Relaxed crystal structures

Cu2Ta4O11 (C2/c), relaxed in r2SCAN:
{"group": "C2/c", "cell": {"a": 10.814, "b": 6.196, "c": 12.961, "beta": 106.21}, "sites": [["Cu", "4a", 0, 0, 0], ["Cu", "4b", 0, 0.5, 0], ["Ta", "4c", 0.25, 0.25, 0], ["Ta", "4e", 0, 0.6013, 0.25], ["Ta", "8f", 0.1814, 0.0568, 0.2515], ["O", "4e", 0, -0.0155, 0.25], ["O", "8f", 0.0813, 0.3669, 0.9078], ["O", "8f", 0.1228, 0.3603, 0.2502], ["O", "8f", 0.1571, 0.2638, 0.7225], ["O", "8f", 0.159, 0.0835, 0.09], ["O", "8f", 0.2351, 0.008, 0.9014]]}

CuTaO3 (C2/m), relaxed in r2SCAN:
{"group": "C2/m", "cell": {"a": 5.388, "b": 9.471, "c": 6.251, "beta": 109.2}, "sites": [["Ta", "4g", 0, 0.3425, 0], ["Cu", "4h", 0, 0.2031, 0.5], ["O", "4i", 0.4647, 0, 0.186], ["O", "8j", -0.137, 0.2052, 0.1908]]}

CuTaO3 (P-1), relaxed in r2SCAN:
{"group": "P-1", "cell": {"a": 5.45, "b": 5.428, "c": 6.236, "alpha": 96.96, "beta": 101.73, "gamma": 120.47}, "sites": [["Ta", "2i", 0.6528, 0.3378, -0.0154], ["Cu", "2i", 0.801, 0.2051, 0.5024], ["O", "2i", 0.4769, 0.4597, 0.1881], ["O", "2i", 0.665, 0.067, 0.1927], ["O", "2i", 0.0686, 0.6534, 0.1885]]}

CuTiTaO5 (C2/m), relaxed in r2SCAN:
{"group": "C2/m", "cell": {"a": 18.609, "b": 3.781, "c": 6.542, "beta": 94.05}, "sites": [["Cu", "4i", 0.4612, 0, 0.1742], ["Ta", "4i", 0.3541, 0, 0.7316], ["Ti", "4i", 0.2858, 0, 0.1838], ["O", "4i", 0.4494, 0, 0.7055], ["O", "4i", 0.3702, 0, 0.0518], ["O", "4i", 0.2431, 0, 0.8557], ["O", "4i", 0.174, 0, 0.2467], ["O", "4i", 0.3193, 0, 0.4458]]}

Cu2Ta3NbO11 (C2/c), relaxed in r2SCAN:
{"group": "C2/c", "cell": {"a": 10.652, "b": 6.317, "c": 12.93, "beta": 105.72}, "sites": [["Cu", "4a", 0, 0, 0], ["Cu", "4b", 0, 0.5, 0], ["Ta", "4c", 0.25, 0.25, 0], ["Nb", "4e", 0, 0.5886, 0.25], ["Ta", "8f", 0.1831, 0.0536, 0.2524], ["O", "4e", 0, 0.0098, 0.25], ["O", "8f", 0.0801, 0.3642, 0.9074], ["O", "8f", 0.1285, 0.3635, 0.2528], ["O", "8f", 0.1554, 0.2621, 0.7233], ["O", "8f", 0.158, 0.0867, 0.0908], ["O", "8f", 0.2367, 0.0107, 0.9022]]}

CuTiTaO5 (P21), relaxed in r2SCAN:
{"group": "P2_1", "cell": {"a": 8.942, "b": 3.778, "c": 6.527, "beta": 95.42}, "sites": [["Cu", "2a", 0.4162, 0.5, 0.1754], ["Ta", "2a", 0.2191, 0.2527, 0.7405], ["Ti", "2a", 0.0742, 0.2569, 0.1875], ["O", "2a", 0.4177, 0.2275, 0.7191], ["O", "2a", 0.2506, 0.2651, 0.061], ["O", "2a", 0.9847, 0.2563, 0.8545], ["O", "2a", 0.8401, 0.2561, 0.2399], ["O", "2a", 0.1443, 0.26, 0.4523]]}

CuTiTaO5 (P21/c), relaxed in r2SCAN:
{"group": "P2_1/c", "cell": {"a": 8.845, "b": 3.779, "c": 13.059, "beta": 94.62}, "sites": [["Cu", "4e", 0.4177, 0.4984, 0.0852], ["Ta", "4e", 0.2212, 0.2505, 0.868], ["Ti", "4e", 0.0748, 0.2503, 0.0929], ["O", "4e", 0.4221, 0.2621, 0.8555], ["O", "4e", 0.253, 0.2543, 0.0281], ["O", "4e", 0.9844, 0.2497, 0.9274], ["O", "4e", 0.8382, 0.2488, 0.1216], ["O", "4e", 0.1454, 0.2496, 0.2248]]}

Cu5Ti6Ta6O29(OH) (P1), relaxed in r2SCAN:
{"group": "P1", "cell": {"a": 8.906, "b": 11.349, "c": 6.511, "alpha": 89.98, "beta": 95.48, "gamma": 90.39}, "sites": [["H", "1a", 0.4831, 0.1997, 0.2295], ["Cu", "1a", 0.413, 0.5041, 0.1766], ["Cu", "1a", 0.4159, 0.8323, 0.1794], ["Cu", "1a", 0.5873, -0.0006, 0.8236], ["Cu", "1a", 0.5857, 0.3365, 0.8175], ["Cu", "1a", 0.5843, 0.6673, 0.8229], ["Ta", "1a", 0.2254, 0.0862, 0.7538], ["Ta", "1a", 0.2186, 0.4186, 0.7405], ["Ta", "1a", 0.2198, 0.7524, 0.7416], ["Ta", "1a", 0.785, 0.2489, 0.2534], ["Ta", "1a", 0.7795, 0.5842, 0.2586], ["Ta", "1a", 0.7809, 0.9165, 0.2591], ["Ti", "1a", 0.0812, 0.085, 0.1941], ["Ti", "1a", 0.0727, 0.4202, 0.1865], ["Ti", "1a", 0.074, 0.7531, 0.1878], ["Ti", "1a", 0.9253, 0.2505, 0.8093], ["Ti", "1a", 0.9261, 0.5854, 0.8122], ["Ti", "1a", 0.9275, 0.9198, 0.8124], ["O", "1a", 0.4242, 0.0816, 0.727], ["O", "1a", 0.4179, 0.4117, 0.7167], ["O", "1a", 0.4191, 0.7447, 0.7187], ["O", "1a", 0.5781, 0.2366, 0.2763], ["O", "1a", 0.5803, 0.579, 0.2831], ["O", "1a", 0.5823, 0.9086, 0.2846], ["O", "1a", 0.2487, 0.0919, 0.0628], ["O", "1a", 0.2502, 0.4218, 0.0619], ["O", "1a", 0.2515, 0.7529, 0.0624], ["O", "1a", 0.7464, 0.2541, 0.9354], ["O", "1a", 0.748, 0.5869, 0.9378], ["O", "1a", 0.7499, 0.9181, 0.9389], ["O", "1a", 0.9801, 0.0862, 0.852], ["O", "1a", 0.9834, 0.4181, 0.8545], ["O", "1a", 0.9853, 0.7519, 0.8547], ["O", "1a", 0.0088, 0.2521, 0.1497], ["O", "1a", 0.0143, 0.5849, 0.1457], ["O", "1a", 0.0174, 0.9188, 0.1472], ["O", "1a", 0.8383, 0.0846, 0.2398], ["O", "1a", 0.8354, 0.4176, 0.2379], ["O", "1a", 0.8397, 0.7511, 0.2397], ["O", "1a", 0.1584, 0.2532, 0.7612], ["O", "1a", 0.1603, 0.5858, 0.7606], ["O", "1a", 0.1632, 0.9198, 0.7631], ["O", "1a", 0.1469, 0.0882, 0.4596], ["O", "1a", 0.1417, 0.4204, 0.4522], ["O", "1a", 0.1436, 0.7533, 0.4534], ["O", "1a", 0.8514, 0.2539, 0.5429], ["O", "1a", 0.8563, 0.5849, 0.5467], ["O", "1a", 0.8583, 0.9184, 0.5469]]}

CuTiTaO5 (P21/c), relaxed in r2SCAN:
{"group": "P2_1/c", "cell": {"a": 6.527, "b": 3.778, "c": 17.901, "beta": 95.39}, "sites": [["Cu", "4e", 0.1752, 0.492, 0.2082], ["Ta", "4e", 0.7405, 0.2432, 0.1094], ["Ti", "4e", 0.1877, 0.2532, 0.037], ["O", "4e", 0.7192, 0.2171, 0.2086], ["O", "4e", 0.0608, 0.2598, 0.1252], ["O", "4e", 0.1456, 0.7533, 0.0076], ["O", "4e", 0.7598, 0.7471, 0.0798], ["O", "4e", 0.4522, 0.2535, 0.0721]]}

CuTiNbO5 (P21), relaxed in r2SCAN:
{"group": "P2_1", "cell": {"a": 8.91, "b": 3.773, "c": 6.554, "beta": 95.06}, "sites": [["Cu", "2a", 0.4166, 0.5, 0.1722], ["Nb", "2a", 0.219, 0.2508, 0.7339], ["Ti", "2a", 0.0751, 0.2554, 0.1836], ["O", "2a", 0.4179, 0.2228, 0.7177], ["O", "2a", 0.2521, 0.2645, 0.0576], ["O", "2a", 0.9833, 0.2552, 0.8565], ["O", "2a", 0.8416, 0.2547, 0.2424], ["O", "2a", 0.1462, 0.2594, 0.4482]]}

Cu5Ti5Ta4NbO25 (P21), relaxed in r2SCAN:
{"group": "P2_1", "cell": {"a": 8.937, "b": 18.886, "c": 6.531, "beta": 95.35}, "sites": [["Cu", "2a", 0.4159, 0.1, 0.1747], ["Cu", "2a", 0.4162, 0.2999, 0.1745], ["Cu", "2a", 0.4169, 0.4985, 0.1756], ["Cu", "2a", 0.4161, 0.7001, 0.1748], ["Cu", "2a", 0.4163, 0.8999, 0.1748], ["Nb", "2a", 0.2199, 0.0501, 0.7362], ["Ta", "2a", 0.2186, 0.2501, 0.7401], ["Ta", "2a", 0.2189, 0.4502, 0.7402], ["Ta", "2a", 0.2192, 0.6502, 0.7406], ["Ta", "2a", 0.219, 0.8502, 0.7403], ["Ti", "2a", 0.0747, 0.0511, 0.1841], ["Ti", "2a", 0.0742, 0.251, 0.1873], ["Ti", "2a", 0.0739, 0.4511, 0.1877], ["Ti", "2a", 0.0742, 0.6508, 0.188], ["Ti", "2a", 0.0743, 0.851, 0.1876], ["O", "2a", 0.4174, 0.0437, 0.718], ["O", "2a", 0.4174, 0.245, 0.7188], ["O", "2a", 0.4178, 0.4454, 0.7192], ["O", "2a", 0.4181, 0.6454, 0.719], ["O", "2a", 0.418, 0.8456, 0.7195], ["O", "2a", 0.2514, 0.0528, 0.0606], ["O", "2a", 0.2507, 0.2528, 0.0603], ["O", "2a", 0.2508, 0.4522, 0.0604], ["O", "2a", 0.2509, 0.6529, 0.0606], ["O", "2a", 0.2508, 0.8528, 0.0605], ["O", "2a", 0.9832, 0.0509, 0.8558], ["O", "2a", 0.9845, 0.251, 0.8542], ["O", "2a", 0.9848, 0.4509, 0.8547], ["O", "2a", 0.9849, 0.651, 0.8548], ["O", "2a", 0.9848, 0.8509, 0.8544], ["O", "2a", 0.8394, 0.0509, 0.2398], ["O", "2a", 0.84, 0.2509, 0.2405], ["O", "2a", 0.841, 0.4509, 0.2403], ["O", "2a", 0.841, 0.6508, 0.2402], ["O", "2a", 0.8404, 0.8508, 0.241], ["O", "2a", 0.1443, 0.0518, 0.4503], ["O", "2a", 0.1443, 0.2515, 0.4518], ["O", "2a", 0.1446, 0.4518, 0.4518], ["O", "2a", 0.1445, 0.6515, 0.4523], ["O", "2a", 0.1447, 0.8518, 0.452]]}

CuTiTaO5 (P21), relaxed in r2SCAN:
{"group": "P2_1", "cell": {"a": 8.892, "b": 3.784, "c": 6.635, "beta": 95.43}, "sites": [["Cu", "2a", 0.4177, 0.5, 0.1699], ["Ti", "2a", 0.2304, 0.2571, 0.7617], ["Ta", "2a", 0.0691, 0.2602, 0.2127], ["O", "2a", 0.4182, 0.2407, 0.7351], ["O", "2a", 0.2468, 0.2636, 0.0691], ["O", "2a", 0.9765, 0.2608, 0.8545], ["O", "2a", 0.841, 0.2605, 0.2315], ["O", "2a", 0.1441, 0.2614, 0.4733]]}

Cu5Ti5Ta4VO25 (P21), relaxed in r2SCAN:
{"group": "P2_1", "cell": {"a": 8.86, "b": 18.743, "c": 6.493, "beta": 94.97}, "sites": [["Cu", "2a", 0.411, 0.1, 0.1736], ["Cu", "2a", 0.4172, 0.3036, 0.1778], ["Cu", "2a", 0.4381, 0.4986, 0.1683], ["Cu", "2a", 0.4128, 0.7007, 0.1783], ["Cu", "2a", 0.4094, 0.9051, 0.1773], ["V", "2a", 0.2094, 0.0504, 0.7318], ["Ta", "2a", 0.2232, 0.2487, 0.7419], ["Ta", "2a", 0.2251, 0.4521, 0.7379], ["Ta", "2a", 0.2231, 0.6526, 0.7389], ["Ta", "2a", 0.2188, 0.8549, 0.741], ["Ti", "2a", 0.076, 0.0525, 0.19], ["Ti", "2a", 0.0754, 0.2525, 0.1895], ["Ti", "2a", 0.0787, 0.4537, 0.1852], ["Ti", "2a", 0.0716, 0.6514, 0.1875], ["Ti", "2a", 0.0688, 0.8523, 0.1887], ["O", "2a", 0.3941, 0.0422, 0.7229], ["O", "2a", 0.4227, 0.246, 0.7111], ["O", "2a", 0.426, 0.4511, 0.712], ["O", "2a", 0.424, 0.647, 0.7161], ["O", "2a", 0.4201, 0.8533, 0.7173], ["O", "2a", 0.2469, 0.0527, 0.057], ["O", "2a", 0.2555, 0.2529, 0.0627], ["O", "2a", 0.2608, 0.4563, 0.0599], ["O", "2a", 0.2506, 0.653, 0.0578], ["O", "2a", 0.2481, 0.855, 0.0611], ["O", "2a", 0.9806, 0.0524, 0.8592], ["O", "2a", 0.9885, 0.2518, 0.8559], ["O", "2a", 0.9907, 0.4523, 0.8523], ["O", "2a", 0.9844, 0.6524, 0.8496], ["O", "2a", 0.9814, 0.8531, 0.8545], ["O", "2a", 0.8366, 0.0527, 0.2454], ["O", "2a", 0.8373, 0.2539, 0.2406], ["O", "2a", 0.8445, 0.4554, 0.2384], ["O", "2a", 0.8364, 0.6484, 0.2379], ["O", "2a", 0.8324, 0.8516, 0.2402], ["O", "2a", 0.1439, 0.0524, 0.4645], ["O", "2a", 0.1444, 0.252, 0.4547], ["O", "2a", 0.1504, 0.4531, 0.4492], ["O", "2a", 0.146, 0.654, 0.4504], ["O", "2a", 0.1414, 0.8544, 0.4528]]}

Cu5Ti5Ta4NbO25 (C2/m), relaxed in r2SCAN:
{"group": "C2/m", "cell": {"a": 18.594, "b": 18.9, "c": 6.548, "beta": 93.99}, "sites": [["Cu", "4i", 0.4614, 0, 0.1737], ["Cu", "8j", 0.4612, 0.1999, 0.1737], ["Cu", "8j", 0.4612, 0.3997, 0.1739], ["Nb", "4i", 0.3543, 0, 0.7266], ["Ta", "8j", 0.3539, 0.2, 0.7311], ["Ta", "8j", 0.3541, 0.4001, 0.7314], ["Ti", "4i", 0.286, 0, 0.1797], ["Ti", "8j", 0.2859, 0.2, 0.1836], ["Ti", "8j", 0.2858, 0.4001, 0.184], ["O", "4i", 0.4493, 0, 0.7053], ["O", "8j", 0.4494, 0.1996, 0.7055], ["O", "8j", 0.4495, 0.3998, 0.7052], ["O", "4i", 0.3707, 0, 0.0518], ["O", "8j", 0.3702, 0.2, 0.0511], ["O", "8j", 0.3702, 0.3997, 0.0513], ["O", "4i", 0.2426, 0, 0.857], ["O", "8j", 0.243, 0.2001, 0.8556], ["O", "8j", 0.243, 0.4, 0.8562], ["O", "4i", 0.1738, 0, 0.2466], ["O", "8j", 0.1741, 0.2, 0.2474], ["O", "8j", 0.1743, 0.4001, 0.2471], ["O", "4i", 0.3197, 0, 0.4432], ["O", "8j", 0.3195, 0.1998, 0.4454], ["O", "8j", 0.3194, 0.4001, 0.4458]]}

Cu5Ti5Ta4NbO25 (Pnma), relaxed in r2SCAN:
{"group": "Pnma", "cell": {"a": 6.53, "b": 18.894, "c": 18.847}, "sites": [["Cu", "4c", 0.104, 0.25, 0.2111], ["Cu", "8d", 0.1034, 0.0501, 0.2112], ["Cu", "8d", 0.1033, 0.8503, 0.2111], ["Nb", "4c", 0.7087, 0.25, 0.1034], ["Ta", "8d", 0.7128, 0.0501, 0.103], ["Ta", "8d", 0.713, 0.85, 0.1031], ["Ti", "4c", 0.1749, 0.25, 0.0351], ["Ti", "8d", 0.1783, 0.05, 0.0351], ["Ti", "8d", 0.1786, 0.8499, 0.0351], ["O", "4c", 0.6596, 0.25, 0.1965], ["O", "8d", 0.6607, 0.0504, 0.1965], ["O", "8d", 0.6604, 0.8502, 0.1965], ["O", "4c", 0.029, 0.25, 0.1187], ["O", "8d", 0.0285, 0.0501, 0.1185], ["O", "8d", 0.0285, 0.8503, 0.1184], ["O", "4c", 0.858, 0.25, 0.9925], ["O", "8d", 0.8561, 0.0499, 0.993], ["O", "8d", 0.8564, 0.85, 0.993], ["O", "4c", 0.2606, 0.25, 0.9243], ["O", "8d", 0.2612, 0.0499, 0.9246], ["O", "8d", 0.2606, 0.8499, 0.9249], ["O", "4c", 0.4322, 0.25, 0.0676], ["O", "8d", 0.434, 0.0502, 0.0674], ["O", "8d", 0.4343, 0.8499, 0.0672]]}
